Relaxed structures from a DFT study of an O vacancy in a stack of amorphous SiO2 between TaN(001) electrodes with 4.0 more O per nm²

They can include metastable forms and reference structures, such as a clean host or a free molecule. Learned potentials proposed many of the starting structures, and made any amorphous part.

A periodic cell (N65O103Si47Ta65), relaxed in r2SCAN:
280
Lattice="11.2093 0 0 0 11.2093 0 0.1542 0.5646 28.8184" pbc="T T T"
N 8.557 2.362 0.043
Ta 10.72 2.819 0.033
N 7.731 6.802 0.05
N 0.003 0.723 0.071
N 1.654 3.292 0.067
N 6 4.182 0.063
N 3.231 5.925 0.081
N 0.914 7.695 0.138
Ta 7.176 8.947 0.069
Ta 9.072 0.219 0.229
Ta 2.219 1.04 0.209
N 10.246 4.963 0.236
Ta 9.896 7.319 0.157
N 8.176 4.679 1.628
N 1.096 5.345 1.995
Ta 5.145 8.586 1.998
Ta 4.127 1.701 2.129
N 6.381 2.022 2.102
N 4.008 3.894 2.092
N 5.489 6.374 2.105
Ta 9.523 9.49 2.133
Ta 2.582 10.275 2.075
N 10.781 2.856 2.217
Ta 1.827 3.316 2.225
Ta 3.192 5.902 2.219
N 9.877 7.275 2.236
N 3.003 8.089 2.202
N 7.391 8.817 2.237
Ta 6.761 10.922 2.184
N 8.806 0.435 2.296
Ta 11.018 0.624 2.287
Ta 8.524 2.64 2.292
Ta 6.176 4.25 2.286
Ta 7.731 6.65 2.294
Ta 0.933 7.503 2.318
N 0.507 9.725 2.293
N 4.654 10.768 2.283
N 1.95 1.147 2.356
Ta 10.176 4.998 2.351
N 5.02 8.413 4.23
N 4.403 1.55 4.314
Ta 6.466 2.212 4.276
Ta 10.584 2.955 4.322
Ta 3.745 3.68 4.257
Ta 1.271 5.584 4.298
Ta 5.672 6.331 4.268
N 2.538 10.252 4.334
N 6.896 11.217 4.335
N 0.05 0.906 4.411
Ta 8.147 4.642 4.418
N 3.515 5.869 4.427
Ta 9.814 7.032 4.356
N 0.659 7.754 4.443
N 9.375 9.243 4.353
Ta 9.115 0.227 4.48
N 8.56 2.403 4.535
N 1.544 3.413 4.464
Ta 2.884 7.999 4.549
Ta 7.158 8.984 4.465
Ta 0.297 9.915 4.526
Ta 4.749 10.565 4.504
Ta 2.214 1.305 4.57
N 5.909 4.242 4.555
N 7.714 6.825 4.6
N 10.341 5.016 4.717
Ta 4.089 1.676 6.517
N 6.301 1.953 6.489
N 3.837 3.872 6.548
Ta 5.271 8.641 6.488
Ta 6.767 10.971 6.523
N 8.857 0.446 6.58
Ta 11.058 0.597 6.572
Ta 1.802 3.226 6.64
N 8.151 4.625 6.591
Ta 3.266 6.035 6.609
N 9.958 7.214 6.636
Ta 0.987 7.56 6.575
Ta 9.434 9.492 6.588
Ta 2.423 10.182 6.555
N 1.958 1.062 6.717
N 10.74 2.829 6.742
N 1.232 5.397 6.692
N 5.551 6.392 6.672
N 3.138 8.177 6.694
N 7.427 8.799 6.66
N 4.565 10.746 6.668
Ta 8.443 2.56 6.778
Ta 5.946 4.183 6.806
N 0.356 9.639 6.756
Ta 7.799 6.674 6.863
Ta 10.365 4.993 6.95
Ta 6.477 2.238 8.649
N 4.271 1.659 8.663
N 5.141 8.535 8.667
N 2.495 10.254 8.735
N 6.789 11.17 8.676
Ta 8.976 0.183 8.755
N 11.148 0.708 8.757
Ta 8.272 4.652 8.815
N 3.38 5.929 8.752
Ta 9.816 7.153 8.793
N 0.852 7.573 8.764
Ta 2.906 8.105 8.824
N 9.431 9.276 8.77
Ta 4.757 10.63 8.802
Ta 2.167 1.249 8.871
N 8.655 2.445 8.921
N 1.767 3.34 8.856
Ta 4.034 3.855 8.884
Ta 7.25 8.972 8.874
Ta 0.364 9.835 8.926
Ta 10.748 2.952 9.022
Ta 5.598 6.353 8.96
N 6.173 4.324 9.068
Ta 1.153 5.368 9.105
N 7.689 6.827 9.083
N 10.272 5.088 9.297
O 8.704 11.31 10.623
O 3.141 8.313 10.694
O 4.603 10.865 10.704
O 2.42 1.124 10.765
O 4.176 3.721 10.822
O 5.187 6.678 10.836
O 7.022 9.036 10.753
O 0.174 9.541 10.811
O 10.988 2.435 10.956
O 1.454 5.478 11.051
O 9.491 7.691 11.4
Si 3.626 0.53 11.667
O 6.705 3.171 11.726
O 9.123 3.874 11.707
Si 4.177 7.604 11.717
Si 5.088 3.167 12.023
Si 10.464 8.953 11.99
Si 10.037 2.623 12.229
O 7.536 5.732 12.159
Si 8.522 11.208 12.202
Si 6.582 9.189 12.302
O 4.531 1.684 12.366
Si 7.762 4.158 12.538
O 5.05 8.719 12.537
Si 2.004 5.656 12.57
Si 8.466 6.991 12.565
O 8.971 1.453 12.684
O 3.202 6.762 12.686
O 9.573 10.083 12.697
O 7.04 10.712 12.698
O 2.932 10.79 12.78
O 7.509 8.147 13.137
O 0.112 8.337 13.196
O 5.187 4.146 13.308
O 2.673 4.371 13.295
O 0.828 5.942 13.639
O 10.549 2.979 13.747
O 9.477 6.499 13.71
O 8.125 3.896 14.116
Si 10.966 7.025 14.086
Si 3.942 4.448 14.291
Si 2.487 10.806 14.302
O 1.044 0.337 14.716
Si 9.383 3.127 14.893
O 1.996 9.423 15.09
O 4.408 5.729 15.178
O 3.672 11.441 15.22
O 3.729 3.216 15.304
O 8.711 1.786 15.556
O 10.911 7.302 15.662
O 6.144 2.243 15.874
Si 0.936 10.415 15.931
O 10.107 3.859 16.164
O 10.678 9.831 16.281
Si 7.44 1.524 16.516
Si 4.767 2.831 16.476
O 7.039 11.165 16.686
Si 4.801 5.726 16.768
Si 10.264 8.297 16.759
Si 3.466 11.463 16.846
O 6.086 6.714 17.023
O 8.677 7.937 16.982
O 1.899 11.031 17.142
O 5.191 4.208 17.233
O 3.975 1.724 17.355
O 3.372 6.022 17.503
O 4.512 10.421 17.503
Si 10.797 3.606 17.616
O 1.011 4.441 17.708
Si 7.244 7.625 17.766
O 10.938 1.994 17.947
Si 6.088 10.524 17.857
O 7.711 2.115 18.026
O 11.183 8.159 18.063
O 6.588 9.038 18.116
Si 2.26 5.265 18.423
O 9.787 4.12 18.784
O 1.933 1.834 19.157
O 7.569 6.929 19.175
O 6.28 11.467 19.165
Si 0.417 1.337 19.277
O 3.096 4.2 19.317
O 1.631 6.454 19.319
Si 0.333 7.402 19.431
Si 7.312 1.483 19.466
O 0.425 10.945 19.53
O 10.266 6.475 19.685
Si 2.817 2.8 20.072
Si 9.82 5.002 20.129
O 8.632 0.864 20.186
O 4.127 1.899 20.324
O 6.568 2.54 20.479
O 0.555 8.513 20.564
O 11.018 1.964 20.662
Si 7.871 6.732 20.745
O 8.36 5.186 20.835
Si 0.482 10.079 20.917
O 10.9 4.5 21.197
Si 5.321 1.984 21.396
O 1.975 3.174 21.417
O 7.745 9.957 21.373
O 8.984 7.684 21.545
Si 8.85 11.143 21.497
Si 0.371 3.121 21.648
O 6.662 7.439 21.658
O 10.316 10.488 21.681
O 1.783 10.342 21.871
O 6.043 0.76 22.194
Si 7.763 8.568 22.188
O 4.475 2.595 22.664
O 8.547 0.762 22.866
O 11.163 2.888 23.184
Si 2.353 10.223 23.398
Si 7.063 0.992 23.451
O 3.659 11.22 23.56
O 7.809 8.957 23.743
Si 3.746 1.643 23.793
O 2.178 1.873 23.859
O 2.864 8.765 23.919
O 6.969 2.463 24.124
O 1.045 10.482 24.313
Si 0.842 2.484 24.469
O 6.618 11.171 24.594
O 5.687 4.564 25.013
O 3.915 6.605 25.006
O 4.544 2.089 25.134
O 5.173 8.967 25.094
Si 8.577 9.213 25.143
O 9.679 10.393 25.115
O 10.888 5.607 25.226
Si 3.736 8.217 25.176
O 11.221 1.39 25.344
Si 5.92 2.974 25.262
O 1.453 3.733 25.294
O 9.259 7.792 25.356
Si 11.188 10.969 25.402
Si 5.99 10.203 25.71
Si 4.803 5.588 25.911
Si 9.882 6.526 26.072
Si 0.658 4.75 26.271
O 7.429 9.539 26.334
O 8.709 5.608 26.723
O 3.098 8.507 26.662
O 6.537 2.726 26.751
O 5.143 11.028 26.776
O 3.946 4.602 26.881
O 5.706 6.565 26.856
O 0.405 10.459 26.864
O 10.834 3.633 26.989
O 10.858 7.206 27.215
Ta 8.279 4.958 28.471
Ta 1.134 6.179 28.537
N 5.318 8.939 28.536
Ta 3.216 8.691 28.59
N 4.439 2.098 28.72
Ta 6.485 2.603 28.67
Ta 5.845 6.912 28.744
N 9.476 9.905 28.69
N 2.682 10.725 28.653
Ta 4.895 11.071 28.736
Ta 3.873 4.316 28.795
Ta 0.455 10.308 28.787
N 7.031 11.705 28.798

A periodic cell (N65O104Si47Ta65), relaxed in r2SCAN:
281
Lattice="11.2093 0 0 0 11.2093 0 0.1542 0.5646 28.8184" pbc="T T T"
N 8.588 2.362 0.05
Ta 9.892 7.269 0.049
N 11.196 0.739 0.08
Ta 10.742 2.923 0.055
N 1.683 3.253 0.079
N 5.987 4.176 0.068
N 3.367 5.961 0.106
N 7.693 6.806 0.097
N 0.877 7.618 0.051
Ta 7.204 8.944 0.105
Ta 9.083 0.205 0.233
Ta 2.205 1.043 0.213
N 10.268 5.061 0.173
N 8.156 4.695 1.62
Ta 5.177 8.593 2.032
N 6.4 2.009 2.099
N 4.015 3.91 2.107
N 1.097 5.293 2.134
N 5.504 6.368 2.131
Ta 9.537 9.486 2.137
Ta 2.588 10.264 2.073
Ta 4.149 1.698 2.153
N 10.801 2.862 2.218
Ta 1.874 3.257 2.246
Ta 3.226 5.949 2.247
N 9.899 7.262 2.221
N 3.029 8.11 2.201
Ta 6.765 10.916 2.187
N 8.819 0.448 2.284
Ta 11.034 0.609 2.281
Ta 8.538 2.646 2.288
Ta 6.175 4.232 2.295
Ta 10.148 5.011 2.329
Ta 7.737 6.656 2.324
Ta 0.951 7.5 2.272
N 7.421 8.816 2.262
N 0.515 9.714 2.291
N 4.654 10.763 2.287
N 1.965 1.119 2.363
N 4.424 1.529 4.326
Ta 6.48 2.208 4.278
Ta 10.595 2.953 4.316
Ta 3.782 3.66 4.276
Ta 1.312 5.586 4.287
Ta 5.705 6.342 4.294
Ta 9.816 7.035 4.338
N 5.027 8.408 4.255
N 2.558 10.237 4.334
N 6.914 11.209 4.333
Ta 9.135 0.217 4.441
N 0.065 0.903 4.412
Ta 8.155 4.634 4.422
N 3.534 5.854 4.442
N 0.675 7.732 4.429
N 9.392 9.233 4.374
N 8.573 2.4 4.53
N 1.568 3.407 4.461
Ta 7.177 8.975 4.481
Ta 0.317 9.899 4.537
Ta 4.771 10.558 4.509
Ta 2.233 1.285 4.583
N 5.931 4.247 4.572
N 7.738 6.818 4.626
Ta 2.893 7.99 4.561
N 10.371 5.019 4.677
Ta 4.113 1.667 6.52
N 6.32 1.945 6.49
Ta 5.293 8.631 6.505
Ta 6.789 10.961 6.524
N 8.886 0.44 6.554
Ta 11.089 0.582 6.569
Ta 1.822 3.221 6.636
N 3.861 3.862 6.562
N 8.18 4.61 6.593
Ta 3.286 6.03 6.618
N 9.981 7.205 6.646
Ta 1.008 7.553 6.585
Ta 9.456 9.486 6.606
Ta 2.436 10.188 6.557
N 1.98 1.065 6.733
N 10.757 2.819 6.728
N 1.255 5.389 6.69
N 5.574 6.385 6.69
N 3.157 8.178 6.702
N 7.449 8.787 6.671
N 4.585 10.735 6.67
Ta 8.459 2.542 6.779
Ta 5.97 4.177 6.814
N 0.375 9.624 6.767
Ta 10.389 4.986 6.943
Ta 7.828 6.664 6.878
N 4.285 1.651 8.663
Ta 6.498 2.232 8.653
N 5.16 8.53 8.68
N 2.517 10.245 8.736
N 6.814 11.166 8.677
Ta 8.995 0.176 8.75
N 11.165 0.703 8.759
Ta 8.289 4.647 8.817
N 3.402 5.922 8.757
Ta 9.832 7.154 8.8
N 0.869 7.567 8.771
Ta 2.923 8.098 8.832
N 9.452 9.266 8.787
Ta 4.785 10.627 8.8
Ta 2.167 1.234 8.886
N 8.677 2.441 8.917
N 1.787 3.327 8.853
Ta 4.054 3.843 8.891
Ta 7.272 8.967 8.881
Ta 0.385 9.825 8.935
Ta 10.77 2.95 9.016
Ta 5.622 6.353 8.973
N 6.189 4.32 9.077
Ta 1.173 5.361 9.091
N 7.708 6.821 9.099
N 10.291 5.086 9.284
O 8.726 11.312 10.621
O 3.157 8.314 10.699
O 4.631 10.864 10.704
O 2.439 1.116 10.772
O 4.183 3.712 10.828
O 5.202 6.676 10.846
O 7.041 9.035 10.76
O 0.198 9.543 10.821
O 11 2.447 10.956
O 1.472 5.474 11.037
O 9.508 7.699 11.411
Si 3.652 0.521 11.668
O 6.711 3.181 11.729
O 9.127 3.884 11.697
Si 4.192 7.606 11.724
Si 5.097 3.165 12.033
Si 10.481 8.961 11.999
Si 10.045 2.637 12.227
O 7.546 5.748 12.154
Si 8.539 11.216 12.2
Si 6.597 9.196 12.307
O 4.547 1.678 12.373
Si 7.769 4.174 12.531
O 5.066 8.72 12.542
Si 2.014 5.654 12.556
Si 8.478 7.002 12.572
O 8.983 1.464 12.681
O 3.212 6.761 12.686
O 9.591 10.095 12.702
O 7.055 10.721 12.695
O 2.957 10.767 12.765
O 7.524 8.159 13.148
O 0.124 8.346 13.21
O 5.188 4.145 13.316
O 2.675 4.37 13.285
O 0.828 5.94 13.613
O 10.55 3.004 13.745
O 9.484 6.507 13.719
O 8.127 3.921 14.109
Si 10.979 7.023 14.084
Si 3.936 4.454 14.289
Si 2.51 10.788 14.287
O 1.057 0.302 14.69
Si 9.386 3.166 14.892
O 2.038 9.406 15.087
O 4.4 5.737 15.176
O 3.688 11.449 15.195
O 3.713 3.227 15.307
O 8.721 1.828 15.565
O 10.948 7.287 15.662
O 6.14 2.252 15.816
Si 0.966 10.392 15.916
O 10.097 3.925 16.155
O 10.72 9.805 16.298
Si 7.431 1.561 16.499
Si 4.778 2.837 16.453
Si 10.264 8.273 16.746
O 7.06 11.196 16.681
Si 4.808 5.729 16.763
Si 3.494 11.462 16.821
O 8.663 7.951 16.89
O 6.082 6.732 17.013
O 1.924 11.034 17.118
O 5.211 4.209 17.214
O 4.013 1.717 17.338
O 3.388 6.01 17.518
O 4.536 10.41 17.467
Si 10.8 3.627 17.593
O 1.018 4.454 17.704
Si 7.259 7.643 17.724
O 10.948 1.995 17.817
Si 6.107 10.541 17.843
O 7.64 2.187 18.005
O 11.095 8.081 18.094
O 6.621 9.058 18.106
Si 2.268 5.263 18.434
O 9.817 4.115 18.799
O 1.937 1.837 19.048
Si 0.434 1.298 19.124
O 7.663 6.938 19.107
O 6.257 11.502 19.141
O 3.08 4.188 19.345
O 1.65 6.465 19.32
Si 7.243 1.555 19.448
O 0.457 10.912 19.43
Si 0.33 7.378 19.465
O 10.325 6.419 19.835
Si 2.779 2.761 20.042
O 8.579 1.002 20.18
Si 9.792 4.954 20.179
O 4.061 1.835 20.334
O 10.978 1.921 20.468
O 6.463 2.587 20.462
O 0.554 8.529 20.557
Si 7.862 6.759 20.698
O 8.308 5.199 20.819
Si 0.471 10.104 20.859
O 7.752 10.002 21.147
O 10.767 4.361 21.304
Si 5.253 1.986 21.4
O 1.9 3.075 21.382
Si 8.821 11.196 21.419
O 6.606 7.517 21.508
O 8.933 7.72 21.539
Si 0.294 2.964 21.568
O 10.298 10.556 21.581
O 1.752 10.378 21.843
Si 7.688 8.664 22.044
O 6.012 0.78 22.185
O 4.397 2.598 22.664
O 8.505 0.725 22.842
O 11.079 2.464 23.028
Si 7.037 1.02 23.436
Si 2.324 10.232 23.369
O 7.661 9.237 23.547
O 3.617 11.243 23.532
Si 3.716 1.655 23.829
O 2.835 8.771 23.892
O 2.168 1.88 24.079
O 6.975 2.514 24.077
O 1.024 10.488 24.294
Si 0.691 2.36 24.402
O 6.543 11.293 24.637
O 8.669 7.56 24.925
O 1.048 3.83 24.963
O 5.695 4.586 25.027
O 3.922 6.624 24.996
O 5.134 9.022 25.047
Si 8.426 9.15 24.977
O 4.571 2.105 25.133
Si 3.719 8.235 25.15
O 9.702 10.14 25.059
Si 5.943 2.993 25.249
O 10.521 5.713 25.173
O 11.082 1.311 25.348
Si 11.132 10.874 25.388
Si 5.95 10.244 25.696
Si 4.798 5.608 25.916
Si 9.415 6.589 25.938
Si 0.344 4.797 26.01
O 7.389 9.547 26.244
O 6.559 2.717 26.739
O 8.432 5.545 26.693
O 3.11 8.536 26.65
O 5.108 11.025 26.798
O 3.963 4.606 26.893
O 1.278 5.771 26.902
O 5.678 6.601 26.87
O 0.38 10.434 26.861
O 10.798 3.734 26.992
O 10.096 7.62 26.979
Ta 8.221 4.93 28.481
Ta 3.185 8.709 28.562
N 5.31 8.962 28.579
N 2.668 10.737 28.645
N 4.446 2.107 28.736
Ta 6.524 2.582 28.657
N 9.49 9.905 28.722
Ta 3.933 4.279 28.798
Ta 1.396 6.045 28.811
Ta 5.791 6.94 28.753
Ta 0.452 10.289 28.785
Ta 4.882 11.079 28.751
N 7.034 11.703 28.797
